Relaxed structures: Pnnm OsP2(101) on Cmcm Sr3Sn2O7(100)

1 cell of OsP2(101) on 1 of Sr3Sn2O7(100), with [10-1] along [001]; the film is strained by −1.8% and −2.8% in the plane and +0.3% along its normal. The learned potential PET-MAD placed the film on the substrate, for up to three pairs of terminations. DFT then relaxed up to 6 Å on each side of the interface, with the rest of the substrate held and the rest of the film rigid, and the same atoms of each slab alone.

The interface (28 O, 18 Os, 36 P, 8 Sn and 12 Sr atoms), relaxed in r2SCAN+rVV10:
102
Lattice="5.7091 0 0 0 5.7909 0 0 0 56" pbc="T T F"
O 1.438 1.78 7.256
O 4.27 4.007 7.256
Sr 4.271 1.554 7.477
Sr 1.43 4.234 7.478
O 5.701 0.005 9
O 2.845 5.782 9.014
Sn 1.426 1.437 9.255
Sn 4.282 4.35 9.255
O 0.005 2.9 9.565
O 2.86 2.887 9.573
O 1.421 1.052 11.274
Sr 4.281 1.466 11.285
Sr 1.431 4.325 11.284
O 4.282 4.738 11.274
O 0 2.896 12.995
O 2.854 2.896 12.995
Sn 1.427 1.442 13.291
Sn 4.282 4.349 13.291
O 0 0 13.533
O 2.854 0 13.533
Sr 4.282 1.51 15.106
Sr 1.427 4.281 15.106
O 1.427 1.758 15.317
O 4.282 4.033 15.317
O 4.282 1.137 17.489
O 1.427 4.654 17.489
Sr 1.427 1.386 17.7
Sr 4.282 4.405 17.7
O 0 2.896 19.273
O 2.854 2.896 19.273
Sn 4.282 1.453 19.515
Sn 1.427 4.338 19.515
O 0 0 19.811
O 2.854 0 19.811
Sr 1.392 1.432 21.516
O 4.308 1.825 21.548
O 1.453 3.966 21.548
Sr 4.246 4.359 21.516
O 2.735 0.122 23.349
O 5.59 5.669 23.349
Sn 4.292 1.45 23.571
Sn 1.437 4.34 23.571
O 0.118 2.778 23.861
O 2.973 3.012 23.861
Sr 1.556 1.455 25.399
Sr 4.41 4.335 25.4
O 4.095 1.053 25.754
O 1.241 4.736 25.755
P 4.343 0.8 27.499
P 1.489 4.99 27.5
Os 0.744 1.362 28.203
Os 3.599 4.428 28.204
P 2.901 2.238 28.448
P 0.047 3.552 28.448
P 0.181 0.707 30.275
P 3.037 5.081 30.276
Os 2.371 1.45 30.699
Os 5.227 4.338 30.699
P 4.519 2.186 31.125
P 1.666 3.602 31.124
P 1.616 0.721 32.827
P 4.477 5.068 32.829
Os 3.785 1.448 33.256
Os 0.935 4.34 33.255
P 0.249 2.166 33.684
P 3.104 3.622 33.682
P 3.038 0.721 35.373
P 0.191 5.068 35.376
Os 5.208 1.448 35.803
Os 2.357 4.34 35.802
P 1.672 2.166 36.231
P 4.527 3.622 36.229
P 4.461 0.721 37.92
P 1.613 5.068 37.923
Os 0.921 1.448 38.349
Os 3.78 4.34 38.349
P 3.095 2.166 38.778
P 0.241 3.622 38.775
P 0.175 0.721 40.467
P 3.036 5.068 40.469
Os 2.344 1.448 40.896
Os 5.203 4.34 40.896
P 4.517 2.166 41.324
P 1.663 3.622 41.322
P 1.597 0.721 43.014
P 4.458 5.068 43.016
Os 3.767 1.448 43.443
Os 0.916 4.34 43.442
P 0.231 2.166 43.871
P 3.086 3.622 43.869
P 3.023 0.711 45.549
P 0.173 5.079 45.552
Os 5.174 1.441 45.955
Os 2.323 4.349 45.953
P 1.645 2.179 46.384
P 4.501 3.611 46.386
P 4.561 0.698 48.299
P 1.708 5.099 48.3
Os 1.005 1.515 48.409
Os 3.861 4.282 48.41
P 3.109 2.194 48.862
P 0.252 3.602 48.869

The strained slab of Pnnm OsP2(101) alone (18 Os and 36 P atoms), relaxed in r2SCAN+rVV10:
54
Lattice="5.7091 0 0 0 5.7909 0 0 0 34.56" pbc="T T F"
P 4.292 0.704 6.669
P 1.438 5.079 6.67
Os 0.686 1.378 7.133
Os 3.541 4.405 7.134
P 2.854 2.197 7.378
P 0 3.586 7.378
P 0.08 0.697 9.197
P 2.935 5.086 9.198
Os 2.258 1.458 9.638
Os 5.113 4.324 9.638
P 4.419 2.173 10.057
P 1.565 3.61 10.057
P 1.508 0.719 11.759
P 4.369 5.066 11.761
Os 3.678 1.446 12.188
Os 0.827 4.338 12.187
P 0.141 2.164 12.616
P 2.997 3.62 12.614
P 2.931 0.719 14.305
P 0.083 5.066 14.308
Os 5.1 1.446 14.735
Os 2.25 4.338 14.734
P 1.564 2.164 15.163
P 4.419 3.62 15.161
P 4.353 0.719 16.852
P 1.505 5.066 16.855
Os 0.814 1.446 17.281
Os 3.672 4.338 17.281
P 2.987 2.164 17.71
P 0.133 3.62 17.707
P 0.067 0.719 19.399
P 2.928 5.066 19.401
Os 2.236 1.446 19.828
Os 5.095 4.338 19.828
P 4.41 2.164 20.256
P 1.556 3.62 20.254
P 1.49 0.719 21.945
P 4.351 5.066 21.948
Os 3.659 1.446 22.375
Os 0.809 4.338 22.374
P 0.123 2.164 22.803
P 2.978 3.62 22.801
P 2.916 0.709 24.481
P 0.065 5.077 24.483
Os 5.067 1.438 24.887
Os 2.215 4.347 24.885
P 1.538 2.177 25.316
P 4.393 3.609 25.318
P 4.453 0.696 27.231
P 1.601 5.097 27.232
Os 0.897 1.513 27.341
Os 3.753 4.28 27.342
P 3.001 2.192 27.794
P 0.144 3.6 27.8
